Relaxed structures: F-43m TiPtSn(110) on P63/mmc BN(0001)

2 cells of TiPtSn(110) on 10 of BN(0001), with [1-10] along [1-100]; the film is strained by +1.2% and −0.8% in the plane and −0.2% along its normal. The learned potential PET-MAD placed the film on the substrate, for up to three pairs of terminations. DFT then relaxed up to 6 Å on each side of the interface, with the rest of the substrate held and the rest of the film rigid, and the same atoms of each slab alone.

The strained slab of F-43m TiPtSn(110) alone (22 Pt, 22 Sn and 22 Ti atoms), relaxed in r2SCAN+rVV10:
66
Lattice="0 4.3341 0 -12.5114 0 0 0 0 35.84" pbc="T T F"
Sn -9.371 3.607 6.798
Sn -3.116 3.607 6.798
Pt -7.653 1.44 7.205
Pt -1.397 1.44 7.205
Ti -12.393 3.606 7.181
Ti -6.137 3.606 7.181
Ti -9.172 1.438 9.161
Ti -2.917 1.438 9.161
Pt -10.759 3.605 9.206
Pt -4.503 3.605 9.206
Sn -12.277 1.438 9.262
Sn -6.022 1.438 9.262
Pt -7.606 1.437 11.4
Pt -1.35 1.437 11.4
Ti -12.305 3.604 11.397
Sn -9.177 3.604 11.37
Ti -6.049 3.604 11.397
Sn -2.921 3.604 11.37
Sn -12.299 1.437 13.558
Ti -9.166 1.437 13.558
Sn -6.043 1.437 13.558
Ti -2.911 1.437 13.558
Pt -10.728 3.605 13.559
Pt -4.473 3.605 13.559
Pt -7.6 1.438 15.739
Pt -1.345 1.438 15.739
Ti -12.294 3.604 15.739
Sn -9.171 3.604 15.739
Ti -6.039 3.604 15.739
Sn -2.915 3.604 15.739
Sn -12.299 1.437 17.92
Ti -9.166 1.437 17.92
Sn -6.043 1.437 17.92
Ti -2.911 1.437 17.92
Pt -10.728 3.605 17.92
Pt -4.473 3.605 17.92
Pt -7.6 1.438 20.101
Pt -1.345 1.438 20.101
Ti -12.294 3.604 20.101
Sn -9.171 3.604 20.1
Ti -6.039 3.604 20.101
Sn -2.915 3.604 20.1
Sn -12.299 1.437 22.281
Ti -9.166 1.437 22.281
Sn -6.043 1.437 22.281
Ti -2.911 1.437 22.281
Pt -10.728 3.605 22.282
Pt -4.473 3.605 22.282
Pt -7.604 1.438 24.447
Pt -1.348 1.438 24.447
Ti -12.296 3.606 24.434
Ti -6.041 3.606 24.434
Sn -9.173 3.605 24.46
Sn -2.917 3.605 24.46
Sn -12.271 1.441 26.582
Sn -6.015 1.441 26.582
Pt -10.739 3.608 26.627
Pt -4.483 3.608 26.627
Ti -9.179 1.441 26.667
Ti -2.923 1.441 26.667
Pt -7.671 1.445 28.647
Pt -1.416 1.445 28.647
Ti -12.427 3.612 28.66
Ti -6.171 3.612 28.66
Sn -9.339 3.608 29.013
Sn -3.083 3.608 29.013
